Relaxed surfaces of SrCoSiH (P4/nmm)

Miller indices refer to the conventional cell with roughly a = 3.9 Å, c = 8.7 Å. A slab's termination, or an adsorbate's site, needn't be the most stable one. Unless it was free, the lattice is the bulk crystal's, which may come from another functional.

A (001) slab (8 Co, 8 H, 8 Si and 8 Sr atoms), relaxed in r2SCAN with the first 16 atoms held:
32
Lattice="5.546 0 0 0 5.546 0 0 0 32.724" pbc="T T F"
Si 1.386 0 12.377
Si 4.159 2.773 12.377
Co 0 1.386 13.453
Co 2.773 1.386 13.453
Co 0 4.159 13.453
Co 2.773 4.159 13.453
Si 4.159 0 14.528
Si 1.386 2.773 14.528
Sr 1.386 0 16.362
Sr 4.159 2.773 16.362
H 0 1.386 17.784
H 2.773 1.386 17.784
H 0 4.159 17.784
H 2.773 4.159 17.784
Sr 4.159 0 19.206
Sr 1.386 2.773 19.206
Sr 1.386 0 7.937
H 0.035 1.352 9.121
H 2.738 1.352 9.121
H 0.035 4.194 9.121
H 2.738 4.194 9.121
Sr 4.159 0 10.496
Sr 1.386 2.773 10.496
Si 1.386 0 21.045
Si 4.159 2.773 21.043
Co 0.006 1.38 22.122
Co 2.767 1.38 22.122
Co 0.006 4.166 22.122
Co 2.767 4.166 22.122
Si 4.159 0 23.224
Si 1.386 2.773 23.224
Sr 4.159 2.773 24.661

A (001) slab (4 Co, 4 H, 4 Si and 4 Sr atoms), relaxed in r2SCAN with the first 7 atoms held:
16
Lattice="3.9216 0 0 0 3.9216 0 0 0 30.8901" pbc="T T F"
H 2.941 0.98 13.106
H 0.98 2.941 13.106
Sr 2.941 2.941 14.528
Si 0.98 0.98 16.362
Co 2.941 0.98 17.437
Co 0.98 2.941 17.437
Si 2.941 2.941 18.513
Si 0.98 0.98 7.78
Co 2.941 0.98 8.806
Co 0.98 2.941 8.806
Si 2.941 2.941 9.843
Sr 0.98 0.98 11.686
Sr 0.98 0.98 20.231
H 2.941 0.98 21.809
H 0.98 2.941 21.809
Sr 2.941 2.941 23.113

A (101) slab (6 Co, 6 H, 6 Si and 6 Sr atoms), relaxed in r2SCAN:
24
Lattice="3.9216 0 0 0 9.5084 0 0 0 25.2183" pbc="T T F"
Si 2.941 2.268 7.81
H 2.941 7.646 7.922
Co 0.98 2.467 8.536
Sr 0.98 8.928 8.613
Sr 2.941 5.363 9.144
H 0.98 6.653 9.669
Co 2.941 2.043 10.115
Si 0.98 2.993 10.64
Si 2.941 0.126 11.244
H 2.941 5.792 11.566
Co 0.98 1.101 11.753
Sr 0.98 7.105 12.128
Sr 2.941 3.825 13.09
Co 2.941 0.321 13.466
H 0.98 5.137 13.652
Si 0.98 1.295 13.975
Si 2.941 7.937 14.578
Co 0.98 8.887 15.103
H 2.941 4.277 15.549
Sr 0.98 5.567 16.074
Sr 2.941 2.001 16.606
Co 2.941 8.463 16.682
H 0.98 3.284 17.297
Si 0.98 8.661 17.409

A (102) slab (8 Co, 8 H, 8 Si and 8 Sr atoms), relaxed in r2SCAN:
32
Lattice="3.9216 0 0 0 11.6853 0 0 0 25.5744" pbc="T T F"
H 2.941 8.532 7.525
Co 2.941 2.644 8.071
Sr 2.941 6.145 8.204
Si 0.98 3.45 8.379
Si 2.941 0.545 8.547
Sr 0.98 9.604 8.598
H 0.98 7.17 9.028
Co 0.98 1.317 9.244
H 2.941 5.827 10.533
Co 2.941 11.617 10.665
Sr 2.941 3.411 11.117
Si 2.941 9.489 11.324
Si 0.98 0.73 11.398
Sr 0.98 6.856 11.542
H 0.98 4.483 12.033
Co 0.98 10.276 12.071
H 2.941 3.094 13.542
Co 2.941 8.987 13.503
Sr 2.941 0.721 14.032
Si 2.941 6.847 14.176
Si 0.98 9.774 14.251
Sr 0.98 4.166 14.457
Co 0.98 7.646 14.91
H 0.98 1.75 15.042
Co 2.941 6.261 16.331
H 2.941 0.407 16.546
Si 0.98 7.032 17.027
Sr 2.941 9.658 16.976
Si 2.941 4.127 17.195
Sr 0.98 1.432 17.37
Co 0.98 4.933 17.503
H 0.98 10.731 18.049

A (103) slab (10 Co, 10 H, 10 Si and 10 Sr atoms), relaxed in r2SCAN with the first 13 atoms held:
40
Lattice="3.9216 0 0 0 14.6096 0 0 0 27.0255" pbc="T T F"
Si 2.941 14.171 11.484
Si 0.98 2.416 12.054
Co 0.98 0.199 12.35
Sr 2.941 5.082 12.368
H 2.941 7.504 12.35
H 0.98 5.925 13.513
Sr 0.98 8.347 13.495
Co 2.941 13.23 13.513
Si 2.941 11.013 13.809
Si 0.98 13.868 14.379
Sr 2.941 1.924 14.693
H 2.941 4.346 14.675
Co 0.98 11.651 14.675
H 2.941 14.101 7.589
Sr 2.941 11.773 7.729
H 0.98 12.427 8.799
Sr 0.98 0.301 8.892
Si 2.941 2.805 9.246
Co 2.941 4.953 9.198
Si 0.98 5.665 9.711
H 2.941 10.703 9.816
Co 0.98 3.418 10.083
Sr 2.941 8.24 10.095
H 0.98 9.132 11.095
Co 2.941 1.778 11.215
Sr 0.98 11.581 11.213
Sr 0.98 5.186 15.831
Co 2.941 10.079 15.816
H 0.98 2.714 15.893
Si 2.941 7.862 16.059
Si 0.98 10.677 16.686
Co 0.98 8.49 16.888
H 2.941 1.131 17.102
Sr 2.941 13.264 17.081
Sr 0.98 1.977 18.131
Co 2.941 6.894 18.051
H 0.98 14.127 18.316
Si 2.941 4.653 18.5
Si 0.98 7.531 18.84
Co 0.98 5.393 19.014
